CaPS2Br (C2/m)

CaPS2Br was modelled from CaSbS2Br (C2/m; itself a constructed crystal) by replacing Sb by P.

VASP relaxed the cell in r2SCAN+D3(BJ), with PBE PAW potentials (P, S, Ca_sv, Br), a 450 eV cutoff, Gaussian smearing of 0.02 eV. That geometry also served for the hybrid HSE06+D3(BJ) (VASP). A copy was also relaxed with rev-vdW-DF2 (VASP).

Computing times, on virtual CPUs of a shared Intel Xeon server
Method | k-points | One run
r2SCAN+D3(BJ) (VASP) | 7×7×3 | 6 min on 2 CPUs
rev-vdW-DF2 (VASP) | 7×7×3 | 3.6 min on 2 CPUs
r2SCAN+rVV10 (VASP) | 7×7×3 | 18 min on 1 CPU
DD-RSH-CAM (VASP) | 4×4×2 | 5.6 min on 16 CPUs
HSE06+D3(BJ) (VASP) | 4×4×2 | 5.7 min on 16 CPUs
One run is the wall time to compute the 10-atom cell from scratch, at fixed geometry with those k-points, plus any analysis of its bands, orbitals and charges, which differs between methods. One run of DD-RSH-CAM (VASP) leaves out the run for its permittivity.

A machine-learned potential finds that this structure, once disturbed, distorts and gains at least 76 meV per atom. The formation energy's elemental references include the Br2 molecule, orthorhombic P and the S8 molecule.

Monoclinic, C2/m (No. 12), with a = 13.536 Å, b = 3.721 Å, c = 9.902 Å, β = 92.4°
S 4i (0.1052, 0, 0.763), 4i (0.6503, 0, 0.043)
Ca 2a (0, 0, 0), 2c (0, 0, 1/2)
Br 4i (0.3740, 0, 0.613)
P 4i (0.3038, 0, 0.155)

P has 3 S at 2.08 to 2.36 Å.

Property | Method and value
Band gap (eV) | r2SCAN+D3(BJ) gives 0.63, HSE06+D3(BJ) gives 1.22, rev-vdW-DF2 gives 0.62
Formation energy (eV/atom) | r2SCAN+D3(BJ) gives −1.208, rev-vdW-DF2 gives −1.151
Volume per atom (Å³) | r2SCAN+D3(BJ) gives 24.92, rev-vdW-DF2 gives 24.60
Harmonic-mean electron mass (m_e) | rev-vdW-DF2 gives 0.395
Harmonic-mean hole mass (m_e) | rev-vdW-DF2 gives 1.96
Highest TO phonon at Γ (cm⁻¹) | rev-vdW-DF2 gives 450

In r2SCAN+D3(BJ) the valence edge is mainly S p; the conduction edge is mainly P p.

At 0 K, rev-vdW-DF2 finds it unstable, with imaginary vibration at the zone centre (down to 106i cm⁻¹).